Relaxed structures from a DFT study of an O vacancy holding one H in amorphous In-Ga-Zn oxide (In:Ga:Zn = 4:2:3)

They can include metastable forms and reference structures, such as a clean host or a free molecule. Learned potentials proposed many of the starting structures, and made any amorphous part.

A periodic cell (Ga16HIn32O95Zn24, charge +1), relaxed in r2SCAN:
168
Lattice="13.0016 0 0 0 13.0016 0 0 0 13.0016" pbc="T T T"
O 0.117 9.98 0.011
Ga 11.285 10.17 0.045
In 5.263 1.977 0.148
In 7.578 10.729 0.113
O 7.84 8.684 0.223
O 1.372 12.583 0.634
O 3.341 2.451 0.822
Zn 9.454 4.271 0.769
O 9.72 6.198 0.771
O 12.438 1.704 0.894
O 4.396 7.936 0.89
O 5.705 5.104 1.015
O 11.059 11.921 0.952
Ga 2.236 3.875 1.07
Ga 4.209 9.743 1.165
O 2.83 5.567 1.271
Zn 1.426 6.907 1.507
O 12.522 7.071 1.498
O 10.616 9.332 1.542
O 5.715 10.752 1.492
Zn 12.601 12.866 1.469
Ga 4.444 6.292 1.697
In 8.068 0.986 1.853
O 6.045 1.248 1.891
In 8.831 7.762 1.855
O 8.158 11.745 1.902
Zn 5.028 12.611 2.048
O 11.008 4.022 2.112
Ga 12.493 2.96 2.19
O 8.268 3.281 2.172
O 2.875 10.352 2.247
Zn 9.884 11.002 2.439
Zn 2.003 12.043 2.387
O 1.095 3.752 2.501
Ga 11.906 8.416 2.556
In 6.704 4.561 2.861
O 7.508 6.536 2.904
O 3.375 0.184 3.07
O 9.645 0.894 3.171
Zn 11.095 5.71 3.209
O 2.14 7.463 3.271
O 8.494 9.401 3.35
In 6.86 10.648 3.407
O 0.289 12.333 3.403
O 4.828 6.181 3.482
O 10.513 7.569 3.461
In 9.873 2.966 3.639
Zn 2.001 9.302 3.581
O 0.012 9.473 3.574
Zn 3.945 1.969 3.724
O 5.351 3.245 3.931
O 12.276 2.352 3.993
O 5.735 12.228 4.023
O 12.697 5.635 4.336
O 10.647 11.064 4.309
Zn 0.649 0.959 4.466
O 9.826 4.855 4.481
In 6.432 7.266 4.509
Ga 12.49 10.988 4.466
O 5.812 9.256 4.569
O 2.179 2.366 4.702
In 0.816 3.945 4.675
In 3.225 6.643 4.769
In 3.76 12.141 4.9
In 9.692 8.864 4.994
In 9.838 12.932 5.042
O 6.956 4.932 5.099
O 2.826 10.219 5.162
O 4.503 1.114 5.556
O 9.775 2.071 5.585
Zn 6.346 0.293 5.677
Ga 5.942 3.446 5.662
Ga 8.651 5.521 5.668
O 2.156 5.223 5.791
O 8.282 7.373 5.788
O 8.024 12.323 5.806
O 1.716 0.047 5.961
O 11.896 0.248 5.994
In 12.838 6.784 5.953
O 4.818 7.24 6.054
O 11.42 8.243 6.07
Ga 11.521 2.075 6.32
O 0.024 10.698 6.354
O 1.445 7.984 6.529
In 4.898 9.423 6.452
In 2.81 1.724 6.619
O 12.867 3.255 6.566
O 6.849 2.093 6.673
Ga 1.864 9.839 6.7
O 4.799 11.593 6.711
O 9.348 9.874 6.892
Ga 0.379 12.435 7.106
O 5.014 3.974 7.186
Zn 3.145 4.521 7.245
O 8.856 4.808 7.301
In 8.729 2.774 7.405
Zn 7.997 11.275 7.465
Zn 5.357 6.158 7.595
In 11.441 9.464 7.703
O 6.569 9.626 7.734
O 12.929 5.939 7.943
In 8.21 8.226 7.859
O 3.275 9.173 7.867
O 10.626 2.194 7.97
O 2.05 11.377 8.021
O 2.15 3.035 8.131
Ga 3.863 12.135 8.17
O 3.867 0.945 8.403
O 6.952 6.654 8.394
In 0.287 3.939 8.541
O 3.626 5.999 8.499
In 1.81 7.207 8.532
O 12.982 0.224 8.689
In 5.726 2.378 8.752
O 10.175 8.098 8.807
H 10.284 11.452 8.924
O 12.919 8.396 9.189
O 7.686 3.252 9.275
O 10.986 10.863 9.253
In 8.133 5.308 9.391
In 11.274 1.144 9.545
In 11.567 6.696 9.46
Ga 2.675 10.11 9.501
Zn 7.673 12.524 9.632
O 10.139 5.253 9.672
O 4.262 11.151 9.73
Zn 2.824 1.991 9.775
In 6.158 9.88 9.796
O 4.244 3.29 10.016
O 1.645 5.237 9.953
O 6.519 0.983 10.084
Ga 3.497 4.961 10.088
O 7.961 8.785 10.076
O 12.294 3.021 10.179
O 2.411 8.392 10.207
O 9.397 0.56 10.305
Zn 0.668 12.539 10.384
In 9.823 9.451 10.494
O 1.375 10.812 10.692
O 5.429 8.427 11.032
O 1.792 1.116 11.105
Zn 10.885 4.275 11.111
In 8.06 2.157 11.171
O 7.327 5.84 11.324
In 0.453 8.792 11.283
O 6.659 11.3 11.331
O 12.053 0.377 11.377
O 12.079 5.895 11.404
O 4.303 5.714 11.554
Zn 7.162 7.734 11.662
Zn 4.75 11.653 11.692
Zn 0.976 5.608 11.776
O 11.278 8.604 11.752
In 3.661 7.809 11.859
In 0.125 2.181 11.97
O 6.412 3.211 12.071
O 9.673 3.252 12.118
O 9.672 10.832 12.079
Ga 5.954 4.999 12.171
In 10.152 12.918 12.261
O 1.601 7.35 12.472
O 3.555 10.181 12.47
O 1.088 3.888 12.625
Zn 1.775 10.922 12.73
O 8.356 0.763 12.83
O 4.405 0.082 12.883
Zn 2.615 0.845 12.929
Zn 11.292 6.86 12.927

A periodic cell (Ga16HIn32O95Zn24, charge +1), relaxed in HSE06:
168
Lattice="13.0016 0 0 0 13.0016 0 0 0 13.0016" pbc="T T T"
Ga 11.282 10.165 0.039
In 7.581 10.697 0.118
In 5.249 1.981 0.173
O 7.833 8.668 0.239
O 1.388 12.577 0.642
O 3.329 2.462 0.814
Zn 9.453 4.28 0.776
O 9.73 6.208 0.779
O 12.47 1.72 0.898
O 4.382 7.928 0.874
O 11.067 11.923 0.93
O 5.715 5.102 1.006
Ga 2.218 3.877 1.076
Ga 4.197 9.733 1.162
O 2.83 5.56 1.276
Zn 1.444 6.924 1.505
O 12.54 7.097 1.496
O 10.617 9.338 1.542
O 5.705 10.73 1.509
Zn 12.61 12.871 1.45
Ga 4.449 6.284 1.671
In 8.077 0.978 1.84
O 6.066 1.23 1.876
In 8.831 7.751 1.859
O 8.154 11.728 1.882
O 11.003 4.011 2.137
Zn 5.048 12.602 2.06
Ga 12.492 2.958 2.208
O 8.253 3.294 2.18
O 2.851 10.335 2.224
Zn 9.889 11.007 2.432
Zn 2.012 12.046 2.399
O 1.091 3.758 2.516
Ga 11.901 8.421 2.554
In 6.696 4.569 2.863
O 7.505 6.539 2.906
O 3.401 0.161 3.092
O 9.617 0.912 3.179
Zn 11.099 5.704 3.249
O 2.162 7.468 3.285
O 8.494 9.392 3.358
In 6.856 10.619 3.393
O 0.294 12.336 3.406
O 4.848 6.173 3.453
O 10.512 7.571 3.454
In 9.843 2.978 3.638
Zn 1.991 9.306 3.587
O 13 9.476 3.577
Zn 3.938 1.962 3.763
O 5.361 3.236 3.941
O 12.294 2.355 4.008
O 5.771 12.207 4.033
O 10.649 11.098 4.297
O 12.697 5.631 4.381
Zn 0.646 0.956 4.483
O 9.809 4.854 4.487
In 6.436 7.265 4.505
Ga 12.485 10.994 4.461
O 5.825 9.249 4.587
O 2.185 2.373 4.731
In 0.814 3.941 4.692
In 3.256 6.6 4.73
In 3.802 12.118 4.902
In 9.683 8.838 4.992
In 9.847 12.953 5.038
O 6.952 4.938 5.09
O 2.801 10.248 5.155
O 4.499 1.081 5.569
O 9.774 2.094 5.577
Zn 6.369 0.301 5.676
Ga 5.948 3.46 5.666
Ga 8.641 5.518 5.673
O 2.175 5.227 5.772
O 8.276 7.365 5.789
O 8.059 12.364 5.837
O 1.686 0.06 5.992
O 11.873 0.268 5.997
In 12.846 6.799 5.972
O 4.818 7.227 6.031
O 11.413 8.236 6.069
Ga 11.506 2.094 6.323
O 0.004 10.712 6.353
In 4.917 9.404 6.469
In 2.811 1.696 6.629
O 12.849 3.269 6.583
O 1.4 8.022 6.588
O 6.846 2.109 6.68
Ga 1.874 9.861 6.708
O 4.8 11.566 6.714
O 9.341 9.844 6.871
Ga 0.336 12.444 7.099
O 5.017 3.983 7.181
Zn 3.146 4.52 7.24
O 8.839 4.791 7.295
In 8.722 2.771 7.406
Zn 8.02 11.262 7.457
Zn 5.352 6.164 7.592
In 11.424 9.456 7.691
O 6.568 9.602 7.757
In 8.209 8.222 7.866
O 3.296 9.184 7.851
O 10.598 2.165 7.965
O 12.935 5.941 7.953
O 2.058 11.366 8.029
O 2.149 3.027 8.111
Ga 3.869 12.119 8.168
O 3.87 0.928 8.401
O 6.965 6.644 8.379
In 0.302 3.947 8.541
O 3.612 6.004 8.492
In 1.801 7.214 8.539
O 12.947 0.193 8.697
In 5.737 2.386 8.758
O 10.174 8.102 8.801
H 10.267 11.437 8.924
O 12.907 8.383 9.214
O 10.965 10.842 9.233
O 7.685 3.259 9.275
In 8.127 5.303 9.387
In 11.277 1.157 9.545
In 11.563 6.702 9.458
Ga 2.686 10.113 9.498
Zn 7.703 12.542 9.622
O 10.126 5.282 9.653
O 4.274 11.144 9.727
Zn 2.832 1.988 9.762
In 6.177 9.882 9.81
O 1.65 5.221 9.947
O 4.245 3.297 9.985
O 6.546 0.998 10.071
Ga 3.5 4.965 10.076
O 7.973 8.783 10.085
O 12.296 3.027 10.166
O 2.417 8.397 10.189
O 9.413 0.582 10.316
Zn 0.663 12.541 10.391
In 9.829 9.445 10.491
O 1.386 10.812 10.691
O 5.428 8.425 11.021
O 1.78 1.137 11.102
Zn 10.871 4.288 11.08
In 8.059 2.167 11.179
O 7.309 5.829 11.31
In 0.454 8.797 11.275
O 12.046 0.402 11.379
O 12.07 5.904 11.392
O 6.653 11.275 11.363
O 4.304 5.713 11.541
Zn 7.159 7.726 11.659
O 11.273 8.611 11.748
Zn 4.751 11.649 11.699
Zn 0.966 5.609 11.763
In 3.665 7.812 11.84
In 0.121 2.195 11.965
O 6.384 3.191 12.07
O 9.643 3.298 12.1
O 9.673 10.826 12.071
Ga 5.948 4.984 12.16
In 10.153 12.902 12.245
O 1.609 7.355 12.446
O 3.56 10.177 12.47
O 1.072 3.895 12.633
Zn 1.775 10.912 12.737
O 8.405 0.797 12.837
O 4.407 0.099 12.869
Zn 2.614 0.847 12.919
Zn 11.302 6.868 12.931
O 0.11 9.981 12.985

A periodic cell (Ga16HIn32O95Zn24, charge +1), relaxed in r2SCAN:
168
Lattice="13.0016 0 0 0 13.0016 0 0 0 13.0016" pbc="T T T"
O 7.8 8.649 0.248
O 0.273 9.781 0.158
In 7.447 10.67 0.268
O 3.458 2.506 0.498
O 1.327 12.593 0.603
O 9.7 6.219 0.672
O 12.373 1.714 0.776
Zn 9.539 4.3 0.816
Ga 2.334 3.845 0.984
O 4.41 7.969 0.984
O 11.079 11.903 1.01
O 5.824 5.298 1.112
Ga 4.185 9.763 1.235
O 2.905 5.522 1.348
O 10.65 9.343 1.39
Zn 1.454 6.837 1.502
O 12.54 6.995 1.464
Zn 12.583 12.937 1.502
O 6.061 1.246 1.605
O 5.718 10.743 1.555
Ga 4.462 6.339 1.815
In 8.826 7.716 1.806
In 8.063 1.09 1.887
O 8.147 11.833 2.038
Zn 4.996 12.715 2.014
Ga 12.588 2.982 2.056
O 11.113 4.078 2.086
O 8.372 3.33 2.251
Zn 2.025 12.124 2.336
Ga 11.951 8.44 2.395
O 2.992 10.474 2.409
Zn 9.885 10.961 2.38
O 1.243 3.614 2.462
In 6.764 4.559 2.896
O 7.601 6.542 3.039
O 3.361 0.275 3.066
O 9.686 0.968 3.16
Zn 11.237 5.723 3.167
O 2.239 7.484 3.216
O 8.518 9.392 3.243
O 10.567 7.544 3.31
In 6.92 10.738 3.43
O 0.315 12.358 3.377
Zn 2.007 9.304 3.544
O 0.035 9.479 3.468
O 4.861 6.272 3.602
In 10.068 2.982 3.694
Zn 3.905 2.024 3.78
O 12.304 2.38 3.865
O 5.408 3.194 3.969
O 5.661 12.245 4
O 12.826 5.674 4.312
O 10.671 11.093 4.278
Ga 12.503 10.983 4.361
Zn 0.58 0.959 4.503
O 10.008 4.862 4.567
In 6.497 7.276 4.617
In 0.807 3.91 4.653
O 2.13 2.324 4.758
In 3.164 6.677 4.838
In 9.653 8.627 4.848
In 3.715 12.143 4.879
O 6.309 9.421 5.001
In 9.884 12.948 4.965
O 7.036 4.828 5.127
O 2.94 10.125 5.199
Zn 6.298 0.348 5.63
O 4.489 1.138 5.581
O 7.979 12.357 5.618
O 9.857 2.019 5.664
Ga 5.982 3.395 5.721
Ga 8.726 5.377 5.718
O 2.246 5.11 5.775
O 12.016 0.227 5.944
O 8.35 7.219 5.862
O 11.452 8.305 5.939
O 1.818 12.977 5.94
In 12.816 6.792 5.969
O 4.848 7.299 6.081
O 0.087 10.655 6.245
O 1.551 7.873 6.402
Zn 7.527 10.726 6.445
In 4.807 9.412 6.521
Ga 11.531 1.934 6.581
O 12.801 3.214 6.595
O 9.175 9.737 6.597
In 2.803 1.708 6.651
Ga 1.844 9.739 6.658
O 4.813 11.594 6.721
O 6.829 1.999 6.798
Ga 0.488 12.349 7.084
O 5.11 3.996 7.251
Zn 3.226 4.516 7.272
O 8.84 4.618 7.355
In 11.24 9.75 7.367
In 8.751 2.583 7.498
Zn 5.425 6.154 7.593
O 6.554 9.661 7.804
O 12.938 5.979 7.917
In 8.288 8.233 7.919
O 3.192 9.096 7.907
O 2.061 11.325 7.99
O 10.543 1.779 8.15
O 2.188 3.043 8.131
Ga 3.84 12.122 8.169
O 7.003 6.699 8.419
O 3.901 0.93 8.458
In 0.328 3.995 8.506
O 3.72 6.007 8.512
O 12.991 0.125 8.629
In 1.885 7.209 8.583
O 10.314 8.311 8.67
O 10.669 11.135 8.734
In 5.715 2.351 8.899
O 0.135 8.371 9.24
In 10.95 0.124 9.315
O 7.689 3.157 9.352
In 8.126 5.258 9.369
In 11.63 6.872 9.441
Ga 2.593 10.1 9.521
O 10.096 5.54 9.681
O 4.227 11.095 9.703
Zn 2.79 2.03 9.793
In 6.12 9.796 9.847
O 1.74 5.302 9.936
O 4.24 3.296 10.085
O 12.341 3.308 10.127
Ga 3.575 5.007 10.13
O 8.114 9.001 10.078
O 2.534 8.412 10.301
In 10.053 9.711 10.31
O 9.133 0.467 10.375
Zn 0.631 12.609 10.412
O 6.212 1.177 10.657
O 1.352 10.86 10.723
Zn 7.464 12.717 10.882
Zn 10.953 4.418 10.97
O 1.729 1.163 11.08
O 5.531 8.341 11.092
O 11.946 0.545 11.186
In 8.23 2.402 11.308
O 7.371 5.851 11.285
O 12.164 6.008 11.341
In 0.532 8.665 11.351
O 6.423 11.228 11.392
O 10.902 11.143 11.485
O 4.372 5.711 11.617
Zn 7.35 7.74 11.616
Zn 0.996 5.556 11.749
O 11.326 8.57 11.666
Zn 4.507 11.579 11.668
In 12.989 2.28 11.802
In 3.732 7.788 11.941
O 9.856 3.402 12.121
O 6.598 3.344 12.287
Ga 6.036 5.079 12.28
H 8.78 11.336 12.312
In 10.252 12.968 12.345
O 1.694 7.249 12.508
O 3.505 10.099 12.54
In 5.327 1.803 12.71
O 1.028 3.885 12.669
Zn 1.744 10.932 12.719
Zn 11.274 6.89 12.845
Zn 2.538 0.91 12.907
O 8.488 0.927 12.866
O 4.271 12.975 12.896
Ga 11.494 10.202 12.964

A periodic cell (Ga16HIn32O95Zn24, charge +1), relaxed in HSE06:
168
Lattice="13.0016 0 0 0 13.0016 0 0 0 13.0016" pbc="T T T"
O 0.265 9.797 0.123
O 7.797 8.652 0.257
In 7.445 10.662 0.27
O 3.458 2.507 0.518
O 1.357 12.592 0.614
O 9.701 6.234 0.681
O 12.405 1.734 0.771
Zn 9.539 4.311 0.813
Ga 2.327 3.847 0.986
O 4.4 7.961 0.97
O 11.089 11.92 0.989
O 5.848 5.287 1.099
Ga 4.179 9.754 1.232
O 2.916 5.516 1.358
O 10.658 9.365 1.401
Zn 1.474 6.848 1.503
O 12.561 7.031 1.463
Zn 12.603 12.942 1.477
O 6.082 1.223 1.602
O 5.717 10.726 1.557
Ga 4.485 6.325 1.781
In 8.821 7.714 1.808
In 8.074 1.089 1.879
O 8.142 11.817 2.05
Zn 5.021 12.705 2.044
Ga 12.586 2.994 2.059
O 11.106 4.079 2.097
O 8.364 3.332 2.256
Zn 2.037 12.115 2.35
Ga 11.946 8.45 2.404
O 2.979 10.447 2.399
Zn 9.899 10.985 2.377
O 1.232 3.64 2.465
In 6.77 4.56 2.902
O 7.597 6.544 3.036
O 3.386 0.247 3.091
O 9.654 0.981 3.181
Zn 11.229 5.716 3.207
O 2.232 7.479 3.252
O 10.564 7.543 3.302
O 8.512 9.369 3.26
In 6.916 10.707 3.416
O 0.322 12.367 3.375
O 0.025 9.495 3.473
O 4.89 6.266 3.566
Zn 2 9.302 3.569
In 10.06 2.983 3.692
Zn 3.897 2.02 3.799
O 12.301 2.394 3.862
O 5.407 3.195 3.975
O 5.688 12.217 4.025
O 10.672 11.143 4.273
O 12.803 5.667 4.37
Ga 12.498 11.003 4.36
Zn 0.565 0.963 4.511
O 9.983 4.847 4.567
In 6.506 7.28 4.609
In 0.797 3.912 4.664
O 2.119 2.33 4.771
In 3.214 6.619 4.788
In 9.638 8.585 4.847
In 3.735 12.137 4.897
O 6.299 9.409 4.994
In 9.867 12.965 4.974
O 7.034 4.822 5.119
O 2.934 10.136 5.212
O 4.484 1.126 5.588
Zn 6.302 0.346 5.651
O 9.855 2.026 5.666
Ga 5.979 3.402 5.723
Ga 8.713 5.362 5.726
O 8.001 12.39 5.708
O 2.261 5.117 5.754
O 12.018 0.245 5.939
O 8.343 7.201 5.861
O 11.438 8.311 5.931
In 12.819 6.817 5.995
O 1.821 12.979 5.956
O 4.849 7.29 6.051
O 0.069 10.67 6.243
O 1.499 7.913 6.5
In 4.811 9.402 6.518
Zn 7.529 10.726 6.454
In 2.8 1.698 6.65
Ga 11.519 1.936 6.588
O 12.787 3.211 6.605
O 9.158 9.709 6.583
Ga 1.853 9.759 6.684
O 4.817 11.583 6.726
O 6.816 2.016 6.817
Ga 0.473 12.354 7.073
O 5.103 4.014 7.235
Zn 3.217 4.526 7.275
In 11.202 9.764 7.334
O 8.828 4.596 7.354
In 8.742 2.574 7.501
Zn 5.427 6.155 7.582
O 6.552 9.646 7.806
O 12.916 5.967 7.92
In 8.29 8.226 7.926
O 3.227 9.114 7.908
O 2.059 11.315 7.991
O 10.517 1.745 8.141
O 2.177 3.043 8.107
Ga 3.839 12.113 8.165
O 3.896 0.922 8.447
O 7.021 6.683 8.401
In 0.323 3.997 8.498
O 3.717 6.021 8.507
O 12.967 0.103 8.623
In 1.884 7.217 8.602
O 10.326 8.314 8.655
O 10.666 11.125 8.726
In 5.723 2.354 8.907
In 10.939 0.11 9.318
O 0.144 8.322 9.305
O 7.689 3.158 9.356
In 8.128 5.25 9.367
In 11.627 6.864 9.443
Ga 2.614 10.103 9.529
O 10.089 5.548 9.658
O 4.24 11.099 9.696
Zn 2.794 2.034 9.771
In 6.127 9.785 9.841
O 1.75 5.305 9.921
O 4.239 3.307 10.047
O 12.357 3.316 10.127
Ga 3.581 5.018 10.117
O 8.125 9 10.064
O 2.552 8.419 10.298
In 10.066 9.696 10.294
O 9.135 0.464 10.383
Zn 0.636 12.615 10.396
O 6.224 1.179 10.645
O 1.374 10.873 10.716
Zn 10.944 4.418 10.946
Zn 7.457 12.71 10.863
O 1.726 1.177 11.07
O 5.534 8.343 11.085
O 11.941 0.545 11.18
In 8.22 2.395 11.31
O 7.363 5.85 11.271
O 12.148 6.007 11.344
In 0.538 8.652 11.365
O 6.434 11.208 11.376
O 10.847 11.135 11.488
O 4.38 5.713 11.604
Zn 7.353 7.742 11.614
Zn 0.984 5.549 11.729
O 11.321 8.581 11.67
Zn 4.525 11.575 11.665
In 12.996 2.279 11.792
In 3.74 7.789 11.928
O 9.818 3.435 12.099
O 6.572 3.331 12.263
Ga 6.039 5.072 12.265
H 8.75 11.377 12.334
In 10.252 12.969 12.335
O 1.707 7.243 12.493
O 3.516 10.103 12.54
In 5.326 1.805 12.739
O 1.043 3.878 12.655
Zn 1.748 10.935 12.707
Zn 2.55 0.911 12.889
O 8.528 0.956 12.879
Zn 11.283 6.9 12.858
O 4.285 12.99 12.87
Ga 11.483 10.201 12.952
